Relaxed crystal structures

MgSc3N4 (Pm-3m), relaxed in r2SCAN:
{"group": "Pm-3m", "cell": {"a": 4.476}, "sites": [["Mg", "1a", 0, 0, 0], ["Sc", "3c", 0, 0.5, 0.5], ["N", "1b", 0.5, 0.5, 0.5], ["N", "3d", 0.5, 0, 0]]}

HfTa3N4 (P-6m2), relaxed in r2SCAN:
{"group": "P-6m2", "cell": {"a": 5.941, "c": 2.887}, "sites": [["Hf", "1a", 0, 0, 0], ["Ta", "3j", 0.4989, 0.5011, 0], ["N", "1f", "2/3", "1/3", 0.5], ["N", "3k", 0.1702, 0.8298, 0.5]]}

MgTa3N4 (P63/mmc), relaxed in r2SCAN:
{"group": "P6_3/mmc", "cell": {"a": 2.972, "c": 21.977}, "sites": [["Mg", "2a", 0, 0, 0], ["Ta", "4f", "1/3", "2/3", 0.6189], ["Ta", "2d", "1/3", "2/3", 0.75], ["N", "4f", "1/3", "2/3", 0.0609], ["N", "4f", "1/3", "2/3", 0.1858]]}
